Relaxed structures from a DFT study of Zn on Si's site in Si2N2O (Cmc21)

They can include metastable forms and reference structures, such as a clean host or a free molecule. Learned potentials proposed many of the starting structures, and made any amorphous part.

A periodic cell (N64O32Si63Zn, charge -2), relaxed in HSEsol:
160
Lattice="-4.4282 -8.2274 -9.672 4.4282 8.2274 -9.672 13.2845 2.7425 0" pbc="T T T"
N 1.92 -0.681 -17.67
N 6.386 2.072 -17.673
N 11.341 2.066 -17.682
O 8.872 1.13 -17.195
O 13.278 3.888 -17.143
Si 1.56 0.823 -16.905
Si 7.309 0.825 -16.93
Si 10.439 0.812 -16.93
Si 11.704 3.565 -16.9
N 10.82 0.646 -15.284
N 1.987 0.683 -15.255
N 6.963 0.696 -15.256
N 6.359 3.445 -15.256
N 11.303 3.415 -15.256
N 2.473 -2.06 -15.249
N 2.507 3.411 -15.248
O 4.483 1.588 -14.851
O 8.834 4.362 -14.932
O 8.857 -1.163 -14.77
O 0.007 -1.1 -14.842
Si 1.55 -0.803 -14.498
Si 7.302 -0.818 -14.506
Si 10.425 -0.832 -14.504
Si 2.933 1.909 -14.508
Si 6.025 1.93 -14.52
Si 11.715 1.912 -14.484
Si 7.313 4.68 -14.533
Si 10.383 4.677 -14.504
N 11.402 1.906 -12.875
N 10.555 4.896 -12.885
N 2.474 -3.416 -12.835
N 6.367 -3.42 -12.844
N 10.733 -0.753 -12.824
N 1.955 -0.668 -12.843
N 6.914 -0.671 -12.843
N 2.748 2.038 -12.819
N 6.377 2.078 -12.846
N 7.001 4.82 -12.848
N 15.253 7.524 -12.831
O 13.511 4.175 -12.561
O -0.015 -4.362 -12.331
O 4.43 -1.609 -12.339
O 8.865 1.121 -12.312
O 4.497 4.003 -12.299
O 8.808 6.841 -12.224
Si -1.586 -4.683 -12.086
Si 1.556 -4.657 -12.088
Si 2.856 -1.904 -12.094
Si 5.996 -1.914 -12.096
Si 7.305 0.833 -12.09
Si 10.458 0.811 -12.096
Si 1.62 0.894 -12.135
Si 2.946 3.57 -12.089
Si 6.05 3.596 -12.092
Zn 11.788 3.635 -12.076
Si 7.291 6.341 -12.076
Si 10.359 6.327 -12.09
N -1.945 -4.825 -10.414
N 1.932 -4.801 -10.42
N 6.897 -4.81 -10.432
N 2.499 -2.056 -10.425
N 6.367 -2.065 -10.43
N 1.955 0.677 -10.439
N 6.913 0.675 -10.428
N 10.8 0.666 -10.405
N 2.518 3.42 -10.429
N 6.403 3.415 -10.423
N 6.874 6.15 -10.42
N 10.773 6.182 -10.41
N 11.362 8.918 -10.417
N 15.228 8.899 -10.427
N 11.414 3.441 -10.204
O 0.006 -6.634 -9.895
O 4.421 -3.887 -9.912
O 0.008 -1.212 -9.875
O 8.855 -1.161 -9.906
O 4.44 1.607 -9.893
O 8.861 4.378 -9.895
O 4.414 7.1 -9.919
O 13.287 7.087 -9.902
Si -1.566 -6.322 -9.664
Si 1.575 -6.31 -9.667
Si 2.854 -3.557 -9.675
Si 5.99 -3.567 -9.674
Si 1.553 -0.816 -9.688
Si 7.292 -0.826 -9.678
Si 10.425 -0.824 -9.668
Si 2.862 1.907 -9.677
Si 6.009 1.92 -9.671
Si 7.305 4.666 -9.662
Si 10.451 4.653 -9.651
Si 5.981 7.397 -9.663
Si 11.71 7.392 -9.675
Si 14.858 7.387 -9.683
Si 16.132 10.147 -9.671
Si 11.725 1.926 -9.642
N -1.944 -6.177 -8.001
N 2.473 -3.41 -8.01
N 6.376 -3.42 -8.019
N 1.94 -0.664 -8.014
N 6.905 -0.67 -8.02
N 10.782 -0.706 -7.99
N 2.482 2.062 -8.009
N 6.386 2.068 -8.003
N 6.915 4.813 -7.994
N 15.241 7.539 -8.02
N 11.339 7.554 -7.999
N 11.382 2.01 -7.938
N 10.748 4.819 -7.949
O -0.004 -4.357 -7.505
O 4.423 -1.599 -7.521
O 8.862 1.126 -7.489
O 4.433 3.871 -7.492
O 13.271 3.903 -7.47
O 8.838 6.672 -7.472
Si 1.565 -4.654 -7.253
Si 2.855 -1.903 -7.263
Si 5.993 -1.917 -7.267
Si 1.55 0.83 -7.257
Si 2.863 3.56 -7.253
Si 11.696 3.561 -7.265
Si -1.57 -4.675 -7.248
Si 7.295 0.818 -7.25
Si 10.429 0.801 -7.232
Si 6.003 3.567 -7.249
Si 7.278 6.319 -7.238
Si 10.404 6.324 -7.238
N 6.376 -2.055 -5.624
N 2.473 -2.046 -5.597
N 1.934 0.677 -5.588
N 6.924 0.674 -5.584
N 10.778 0.659 -5.559
N 2.49 3.406 -5.587
N 6.369 3.418 -5.581
N 11.329 3.423 -5.581
N 10.777 6.187 -5.567
O 8.856 -1.152 -5.06
O -0.02 -1.142 -5.101
O 4.435 1.591 -5.076
O 8.846 4.351 -5.066
Si 10.422 -0.853 -4.816
Si 1.543 -0.824 -4.841
Si 7.281 -0.846 -4.824
Si 2.865 1.905 -4.834
Si 6.004 1.909 -4.831
Si 11.7 1.915 -4.844
Si 7.278 4.669 -4.829
Si 10.416 4.668 -4.839
N 1.88 -0.697 -3.168
N 6.896 -0.661 -3.167
N 2.501 2.028 -3.164
N 6.38 2.073 -3.166
N 11.348 2.057 -3.169
O 8.868 1.128 -2.666
O 13.276 3.902 -2.645
Si 1.556 0.813 -2.415
Si 7.294 0.821 -2.418
Si 10.434 0.805 -2.422
Si 11.71 3.565 -2.422
N 1.942 0.666 -0.749
